Relaxed structures from a DFT study of CH3NCH2 adsorbed on Si-terminated C49-TiSi2(021) (axes a < c < b)

They can include metastable forms and reference structures, such as a clean host or a free molecule. Learned potentials proposed many of the starting structures, and made any amorphous part.

A slab (C2H5NSi60Ti30), relaxed in rev-vdW-DF2 with the first 50 atoms held:
98
Lattice="11.7086 0 0 -1.6479 11.592 0 0 0 25" pbc="T T F"
Si 1.822 2.099 6
Si 10.859 4.418 6
Si 8.188 6.736 6
Si 5.517 9.055 6
Si 2.845 11.373 6
Si 8.806 2.053 6.371
Si 6.135 4.371 6.371
Si 3.464 6.689 6.371
Si 0.793 9.008 6.371
Si 9.83 11.326 6.371
Ti 7.108 0.096 7.026
Ti 4.437 2.414 7.026
Ti 1.766 4.732 7.026
Ti -0.906 7.051 7.026
Ti 8.132 9.369 7.026
Ti 11.299 2.226 7.299
Ti 8.627 4.544 7.299
Ti 5.956 6.863 7.299
Ti 3.285 9.181 7.299
Ti 0.614 11.499 7.299
Si 9.6 0.269 7.954
Si 6.929 2.587 7.954
Si 4.258 4.906 7.954
Si 1.586 7.224 7.954
Si -1.085 9.543 7.954
Si 4.876 0.222 8.325
Si 2.205 2.541 8.325
Si -0.466 4.859 8.325
Si 8.571 7.177 8.325
Si 5.9 9.496 8.325
Si 0.732 0.844 9.162
Si 9.77 3.162 9.162
Si 7.098 5.481 9.162
Si 4.427 7.799 9.162
Si 1.756 10.117 9.162
Si 7.717 0.797 9.533
Si 5.045 3.115 9.533
Si 2.374 5.434 9.533
Si -0.297 7.752 9.533
Si 8.74 10.07 9.533
Ti 3.347 1.158 10.188
Ti 0.676 3.477 10.188
Ti 9.713 5.795 10.188
Ti 7.042 8.114 10.188
Ti 4.371 10.432 10.188
Ti 10.209 0.97 10.46
Ti 7.538 3.289 10.46
Ti 4.866 5.607 10.46
Ti 2.195 7.926 10.46
Ti -0.476 10.244 10.46
Si 5.875 1.325 11.109
Si 3.161 3.687 11.122
Si 0.503 5.973 11.141
Si 9.533 8.291 11.137
Si 6.851 10.612 11.152
Si 1.09 1.286 11.475
Si 10.179 3.635 11.506
Si 7.514 5.97 11.51
Si 4.821 8.269 11.52
Si 2.157 10.543 11.481
Si 8.708 1.943 12.316
Si 6.045 4.285 12.329
Si 3.372 6.544 12.338
Si 0.688 8.864 12.323
Si 9.695 11.194 12.321
Si 3.951 1.841 12.622
Si 10.292 6.462 12.815
Si 7.603 8.782 12.827
Si 1.262 4.143 12.87
Si 4.926 11.132 12.911
Ti 0.532 11.396 13.23
Ti 8.587 4.5 13.32
Ti 5.897 6.807 13.338
Ti 11.23 2.175 13.356
Ti 3.229 9.132 13.382
Ti 6.474 2.088 13.533
Ti 1.124 6.674 13.622
Ti 10.15 9.002 13.615
Ti 7.466 11.33 13.623
Ti 3.83 4.255 13.693
Si 2.055 2.201 14.174
Si 4.53 0.25 14.308
Si -0.571 4.771 14.378
Si 8.488 7.078 14.367
Si 5.801 9.4 14.388
Si 8.877 2.165 14.634
Si 6.288 4.488 14.646
Si 3.56 6.745 14.645
Si 0.864 9.106 14.642
Si 9.921 11.419 14.639
N 3.298 2.708 15.418
C 4.263 1.607 15.768
H 5.21 2.074 16.1
H 2.088 4.161 16.377
H 3.86 1.038 16.628
C 2.824 3.389 16.645
H 3.674 3.87 17.153
H 2.35 2.671 17.338

A slab (C2H5NSi60Ti30), relaxed in rev-vdW-DF2 with the first 50 atoms held:
98
Lattice="11.7086 0 0 -1.6479 11.592 0 0 0 25" pbc="T T F"
Si 1.822 2.099 6
Si 10.859 4.418 6
Si 8.188 6.736 6
Si 5.517 9.055 6
Si 2.845 11.373 6
Si 8.806 2.053 6.371
Si 6.135 4.371 6.371
Si 3.464 6.689 6.371
Si 0.793 9.008 6.371
Si 9.83 11.326 6.371
Ti 7.108 0.096 7.026
Ti 4.437 2.414 7.026
Ti 1.766 4.732 7.026
Ti -0.906 7.051 7.026
Ti 8.132 9.369 7.026
Ti 11.299 2.226 7.299
Ti 8.627 4.544 7.299
Ti 5.956 6.863 7.299
Ti 3.285 9.181 7.299
Ti 0.614 11.499 7.299
Si 9.6 0.269 7.954
Si 6.929 2.587 7.954
Si 4.258 4.906 7.954
Si 1.586 7.224 7.954
Si -1.085 9.543 7.954
Si 4.876 0.222 8.325
Si 2.205 2.541 8.325
Si -0.466 4.859 8.325
Si 8.571 7.177 8.325
Si 5.9 9.496 8.325
Si 0.732 0.844 9.162
Si 9.77 3.162 9.162
Si 7.098 5.481 9.162
Si 4.427 7.799 9.162
Si 1.756 10.117 9.162
Si 7.717 0.797 9.533
Si 5.045 3.115 9.533
Si 2.374 5.434 9.533
Si -0.297 7.752 9.533
Si 8.74 10.07 9.533
Ti 3.347 1.158 10.188
Ti 0.676 3.477 10.188
Ti 9.713 5.795 10.188
Ti 7.042 8.114 10.188
Ti 4.371 10.432 10.188
Ti 10.209 0.97 10.46
Ti 7.538 3.289 10.46
Ti 4.866 5.607 10.46
Ti 2.195 7.926 10.46
Ti -0.476 10.244 10.46
Si 5.847 1.334 11.136
Si 9.535 8.295 11.136
Si 3.172 3.678 11.161
Si 0.524 5.976 11.161
Si 6.865 10.608 11.153
Si 1.139 1.311 11.506
Si 10.175 3.631 11.506
Si 7.537 5.917 11.466
Si 4.837 8.272 11.492
Si 2.127 10.613 11.466
Si 8.7 1.935 12.324
Si 5.999 4.257 12.327
Si 0.699 8.857 12.327
Si 9.728 11.204 12.323
Si 3.425 6.644 12.489
Si 3.93 1.855 12.786
Si 1.213 4.096 12.785
Si 10.321 6.471 12.786
Si 7.635 8.784 12.819
Si 4.95 11.113 12.819
Ti 6.061 6.772 13.236
Ti 3.18 9.272 13.236
Ti 11.23 2.146 13.313
Ti 8.572 4.493 13.314
Ti 0.571 11.437 13.314
Ti 6.458 2.07 13.62
Ti 10.178 9.003 13.62
Ti 7.484 11.321 13.635
Ti 3.652 4.444 13.775
Ti 1.214 6.56 13.774
Si 4.766 0.168 14.33
Si 2.115 2.341 14.302
Si -0.65 4.742 14.301
Si 8.533 7.061 14.33
Si 5.788 9.367 14.453
Si 8.88 2.15 14.64
Si 6.157 4.5 14.633
Si 0.918 9.048 14.633
Si 9.916 11.412 14.64
Si 4.215 7.554 14.716
N 2.513 5.592 15.347
H 1.183 4.063 16.053
C 3.37 6.579 16.079
C 1.856 4.835 16.443
H 4.103 6.055 16.722
H 2.749 7.229 16.725
H 2.617 4.341 17.076
H 1.264 5.52 17.079

A slab (C2H5NSi60Ti30), relaxed in rev-vdW-DF2 with the first 50 atoms held:
98
Lattice="11.7086 0 0 -1.6479 11.592 0 0 0 25" pbc="T T F"
Si 1.822 2.099 6
Si 10.859 4.418 6
Si 8.188 6.736 6
Si 5.517 9.055 6
Si 2.845 11.373 6
Si 8.806 2.053 6.371
Si 6.135 4.371 6.371
Si 3.464 6.689 6.371
Si 0.793 9.008 6.371
Si 9.83 11.326 6.371
Ti 7.108 0.096 7.026
Ti 4.437 2.414 7.026
Ti 1.766 4.732 7.026
Ti -0.906 7.051 7.026
Ti 8.132 9.369 7.026
Ti 11.299 2.226 7.299
Ti 8.627 4.544 7.299
Ti 5.956 6.863 7.299
Ti 3.285 9.181 7.299
Ti 0.614 11.499 7.299
Si 9.6 0.269 7.954
Si 6.929 2.587 7.954
Si 4.258 4.906 7.954
Si 1.586 7.224 7.954
Si -1.085 9.543 7.954
Si 4.876 0.222 8.325
Si 2.205 2.541 8.325
Si -0.466 4.859 8.325
Si 8.571 7.177 8.325
Si 5.9 9.496 8.325
Si 0.732 0.844 9.162
Si 9.77 3.162 9.162
Si 7.098 5.481 9.162
Si 4.427 7.799 9.162
Si 1.756 10.117 9.162
Si 7.717 0.797 9.533
Si 5.045 3.115 9.533
Si 2.374 5.434 9.533
Si -0.297 7.752 9.533
Si 8.74 10.07 9.533
Ti 3.347 1.158 10.188
Ti 0.676 3.477 10.188
Ti 9.713 5.795 10.188
Ti 7.042 8.114 10.188
Ti 4.371 10.432 10.188
Ti 10.209 0.97 10.46
Ti 7.538 3.289 10.46
Ti 4.866 5.607 10.46
Ti 2.195 7.926 10.46
Ti -0.476 10.244 10.46
Si 5.833 1.353 11.119
Si 3.171 3.654 11.136
Si 0.514 5.976 11.138
Si 9.544 8.294 11.131
Si 6.865 10.599 11.151
Si 1.148 1.329 11.513
Si 10.189 3.648 11.516
Si 7.517 5.962 11.522
Si 4.84 8.232 11.495
Si 2.154 10.598 11.497
Si 8.717 1.957 12.318
Si 6.037 4.257 12.294
Si 0.686 8.892 12.316
Si 9.737 11.223 12.316
Si 3.395 6.579 12.372
Si 3.914 1.818 12.823
Si 1.257 4.156 12.812
Si 10.308 6.467 12.807
Si 4.904 11.155 12.785
Si 7.642 8.751 12.858
Ti 3.21 9.143 13.247
Ti 11.258 2.179 13.336
Ti 0.555 11.445 13.329
Ti 8.583 4.494 13.352
Ti 5.924 6.767 13.409
Ti 6.458 2.033 13.603
Ti 3.776 4.37 13.59
Ti 1.145 6.696 13.636
Ti 10.156 9.007 13.617
Ti 7.49 11.352 13.57
Si 5.735 9.409 14.181
Si 4.759 0.107 14.359
Si 2.109 2.457 14.358
Si -0.538 4.781 14.367
Si 8.565 7.047 14.391
Si 8.893 2.147 14.633
Si 6.195 4.397 14.597
Si 0.889 9.114 14.626
Si 9.895 11.429 14.63
Si 3.613 6.826 14.736
N 5.142 7.25 15.677
C 5.559 8.652 15.929
H 6.549 8.636 16.418
H 4.856 9.196 16.587
H 4.96 5.438 16.785
C 5.388 6.444 16.893
H 6.471 6.355 17.078
H 4.918 6.931 17.766

A slab (C2H5NSi60Ti30), relaxed in rev-vdW-DF2 with the first 50 atoms held:
98
Lattice="11.7086 0 0 -1.6479 11.592 0 0 0 25" pbc="T T F"
Si 1.822 2.099 6
Si 10.859 4.418 6
Si 8.188 6.736 6
Si 5.517 9.055 6
Si 2.845 11.373 6
Si 8.806 2.053 6.371
Si 6.135 4.371 6.371
Si 3.464 6.689 6.371
Si 0.793 9.008 6.371
Si 9.83 11.326 6.371
Ti 7.108 0.096 7.026
Ti 4.437 2.414 7.026
Ti 1.766 4.732 7.026
Ti -0.906 7.051 7.026
Ti 8.132 9.369 7.026
Ti 11.299 2.226 7.299
Ti 8.627 4.544 7.299
Ti 5.956 6.863 7.299
Ti 3.285 9.181 7.299
Ti 0.614 11.499 7.299
Si 9.6 0.269 7.954
Si 6.929 2.587 7.954
Si 4.258 4.906 7.954
Si 1.586 7.224 7.954
Si -1.085 9.543 7.954
Si 4.876 0.222 8.325
Si 2.205 2.541 8.325
Si -0.466 4.859 8.325
Si 8.571 7.177 8.325
Si 5.9 9.496 8.325
Si 0.732 0.844 9.162
Si 9.77 3.162 9.162
Si 7.098 5.481 9.162
Si 4.427 7.799 9.162
Si 1.756 10.117 9.162
Si 7.717 0.797 9.533
Si 5.045 3.115 9.533
Si 2.374 5.434 9.533
Si -0.297 7.752 9.533
Si 8.74 10.07 9.533
Ti 3.347 1.158 10.188
Ti 0.676 3.477 10.188
Ti 9.713 5.795 10.188
Ti 7.042 8.114 10.188
Ti 4.371 10.432 10.188
Ti 10.209 0.97 10.46
Ti 7.538 3.289 10.46
Ti 4.866 5.607 10.46
Ti 2.195 7.926 10.46
Ti -0.476 10.244 10.46
Si 5.83 1.356 11.112
Si 3.167 3.657 11.127
Si 0.5 5.969 11.131
Si 9.544 8.289 11.128
Si 6.874 10.606 11.11
Si 1.151 1.323 11.501
Si 10.174 3.63 11.531
Si 7.507 5.946 11.524
Si 4.813 8.24 11.497
Si 2.156 10.585 11.499
Si 8.697 1.923 12.335
Si 6.038 4.256 12.334
Si 3.359 6.57 12.334
Si 0.69 8.894 12.321
Si 9.752 11.22 12.322
Si 4.922 11.137 12.716
Si 3.905 1.839 12.778
Si 1.251 4.143 12.803
Si 10.288 6.444 12.798
Si 7.644 8.77 12.812
Ti 11.277 2.151 13.334
Ti 3.217 9.142 13.343
Ti 0.564 11.443 13.313
Ti 8.568 4.459 13.391
Ti 5.914 6.819 13.382
Ti 6.428 2.031 13.578
Ti 3.782 4.361 13.606
Ti 1.113 6.68 13.602
Ti 10.158 8.996 13.6
Ti 7.502 11.306 13.589
Si 5.691 9.429 14.247
Si 4.71 0.122 14.308
Si 2.125 2.443 14.366
Si -0.534 4.777 14.378
Si 8.515 7.055 14.368
Si 0.869 9.101 14.638
Si 9.954 11.426 14.635
Si 9.04 2.139 14.673
Si 6.195 4.455 14.656
Si 3.528 6.775 14.656
N 6.609 10.588 15.39
H 6.885 0.642 15.537
C 7.975 0.426 15.57
H 7.672 8.986 16.276
H 8.341 0.74 16.561
C 7.263 9.965 16.561
H 8.1 10.594 16.901
H 6.532 9.836 17.376

A slab (C2H5NSi60Ti30), relaxed in rev-vdW-DF2 with the first 50 atoms held:
98
Lattice="11.7086 0 0 -1.6479 11.592 0 0 0 25" pbc="T T F"
Si 1.822 2.099 6
Si 10.859 4.418 6
Si 8.188 6.736 6
Si 5.517 9.055 6
Si 2.845 11.373 6
Si 8.806 2.053 6.371
Si 6.135 4.371 6.371
Si 3.464 6.689 6.371
Si 0.793 9.008 6.371
Si 9.83 11.326 6.371
Ti 7.108 0.096 7.026
Ti 4.437 2.414 7.026
Ti 1.766 4.732 7.026
Ti -0.906 7.051 7.026
Ti 8.132 9.369 7.026
Ti 11.299 2.226 7.299
Ti 8.627 4.544 7.299
Ti 5.956 6.863 7.299
Ti 3.285 9.181 7.299
Ti 0.614 11.499 7.299
Si 9.6 0.269 7.954
Si 6.929 2.587 7.954
Si 4.258 4.906 7.954
Si 1.586 7.224 7.954
Si -1.085 9.543 7.954
Si 4.876 0.222 8.325
Si 2.205 2.541 8.325
Si -0.466 4.859 8.325
Si 8.571 7.177 8.325
Si 5.9 9.496 8.325
Si 0.732 0.844 9.162
Si 9.77 3.162 9.162
Si 7.098 5.481 9.162
Si 4.427 7.799 9.162
Si 1.756 10.117 9.162
Si 7.717 0.797 9.533
Si 5.045 3.115 9.533
Si 2.374 5.434 9.533
Si -0.297 7.752 9.533
Si 8.74 10.07 9.533
Ti 3.347 1.158 10.188
Ti 0.676 3.477 10.188
Ti 9.713 5.795 10.188
Ti 7.042 8.114 10.188
Ti 4.371 10.432 10.188
Ti 10.209 0.97 10.46
Ti 7.538 3.289 10.46
Ti 4.866 5.607 10.46
Ti 2.195 7.926 10.46
Ti -0.476 10.244 10.46
Si 5.842 1.334 11.141
Si 3.173 3.665 11.123
Si 0.493 5.989 11.122
Si 9.537 8.291 11.14
Si 6.865 10.611 11.136
Si 1.134 1.275 11.499
Si 10.18 3.641 11.511
Si 7.521 5.965 11.514
Si 4.843 8.289 11.513
Si 2.155 10.597 11.521
Si 8.708 1.952 12.325
Si 6.059 4.269 12.316
Si 3.377 6.602 12.319
Si 0.696 8.896 12.308
Si 9.737 11.21 12.339
Si 3.948 1.826 12.761
Si 1.245 4.207 12.811
Si 10.288 6.462 12.825
Si 7.616 8.789 12.818
Si 5.003 11.112 12.762
Ti 11.251 2.178 13.325
Ti 8.584 4.499 13.343
Ti 5.919 6.819 13.329
Ti 3.247 9.163 13.359
Ti 0.585 11.418 13.445
Ti 3.816 4.409 13.538
Ti 6.456 2.051 13.614
Ti 1.132 6.675 13.6
Ti 10.155 9.009 13.619
Ti 7.495 11.335 13.606
Si 2.058 2.408 14.168
Si 4.737 0.156 14.414
Si -0.554 4.756 14.368
Si 8.477 7.092 14.361
Si 5.8 9.443 14.36
Si 8.888 2.154 14.64
Si 6.216 4.463 14.63
Si 3.558 6.8 14.635
Si 0.875 9.025 14.615
Si 9.896 11.445 14.659
N 3.226 0.423 15.513
C 2.805 1.815 15.837
H 3.637 2.415 16.249
H 1.997 1.777 16.587
H 2.079 10.247 16.593
C 1.608 11.228 16.763
H 0.583 11.07 17.135
H 3.842 0.17 17.532
